Relaxed crystal structures

RbOCN (Ima2), relaxed in r2SCAN:
{"group": "Ima2", "cell": {"a": 7.387, "b": 6.243, "c": 6.305}, "sites": [["Rb", "4a", 0, 0, 0], ["C", "4b", 0.25, 0.0011, 0.497], ["O", "4b", 0.25, 0.6357, 0.1348], ["N", "4b", 0.25, 0.1336, 0.3619]]}

LiOCN (I-4), relaxed in r2SCAN:
{"group": "I-4", "cell": {"a": 8.363, "c": 5.639}, "sites": [["Li", "8g", -0.0399, 0.263, 0.1243], ["C", "8g", 0.0626, 0.2431, 0.6349], ["N", "8g", 0.0598, 0.2972, 0.4413], ["O", "8g", 0.0681, 0.1874, 0.8332]]}

NaSiON (Pca21), relaxed in r2SCAN:
{"group": "Pca2_1", "cell": {"a": 5.332, "b": 7.178, "c": 4.814}, "sites": [["Na", "4a", 0.0592, 0.6318, 0.97], ["Si", "4a", 0.0866, 0.1044, 0.0077], ["O", "4a", -0.0027, 0.683, 0.4596], ["N", "4a", 0.1203, 0.0565, 0.3615]]}

LiSiON (Iba2), relaxed in r2SCAN:
{"group": "Iba2", "cell": {"a": 5.266, "b": 12.577, "c": 4.877}, "sites": [["Li", "4a", 0, 0, 0.1905], ["Li", "4b", 0, 0.5, 0.185], ["Si", "8c", 0.3339, 0.3069, -0.0266], ["O", "8c", 0.2557, 0.4308, 0.932], ["N", "8c", 0.3746, 0.2812, 0.3211]]}

LiSiON (Iba2), relaxed in r2SCAN:
{"group": "Iba2", "cell": {"a": 5.168, "b": 12.877, "c": 4.739}, "sites": [["Li", "8c", 0.1752, 0.4371, 0.485], ["Si", "8c", 0.3281, 0.31, 0.9789], ["O", "8c", 0.2037, 0.4194, 0.8976], ["N", "8c", 0.3599, 0.2928, 0.3433]]}

LiSiON (Pmn21), relaxed in r2SCAN:
{"group": "Pmn2_1", "cell": {"a": 2.927, "b": 5.593, "c": 4.734}, "sites": [["Li", "2a", 0, 0.4301, 0.49], ["Si", "2a", 0, 0.0954, -0.034], ["O", "2a", 0, 0.3744, 0.8982], ["N", "2a", 0, 0.0415, 0.3315]]}

LiSiON (Pmn21), relaxed in r2SCAN:
{"group": "Pmn2_1", "cell": {"a": 2.909, "b": 6.239, "c": 4.277}, "sites": [["Si", "2a", 0, 0.1223, 0], ["N", "2a", 0, 0.9086, 0.2729], ["O", "2a", 0, 0.3466, 0.1792], ["Li", "2a", 0, 0.6104, 0.9602]]}

LiOCN (Pca21), relaxed in r2SCAN:
{"group": "Pca2_1", "cell": {"a": 4.438, "b": 6.099, "c": 4.047}, "sites": [["Li", "4a", 0.0609, 0.6286, 0.96], ["C", "4a", 0.0881, 0.104, 0.0017], ["O", "4a", 0.0028, 0.686, 0.4407], ["N", "4a", 0.1089, 0.0683, 0.3631]]}

LiSiON (P3m1), relaxed in r2SCAN:
{"group": "P3m1", "cell": {"a": 2.905, "c": 5.131}, "sites": [["N", "1a", 0, 0, 0], ["Si", "1b", "1/3", "2/3", 0.1195], ["O", "1b", "1/3", "2/3", 0.429], ["Li", "1c", "2/3", "1/3", 0.5908]]}

NaGeON (Pca21), relaxed in r2SCAN:
{"group": "Pca2_1", "cell": {"a": 5.58, "b": 7.384, "c": 5.028}, "sites": [["Na", "4a", 0.0697, 0.6272, 0.97], ["Ge", "4a", 0.0825, 0.1098, 0.0046], ["O", "4a", 0.0165, 0.6722, 0.4435], ["N", "4a", 0.1126, 0.0717, 0.3676]]}
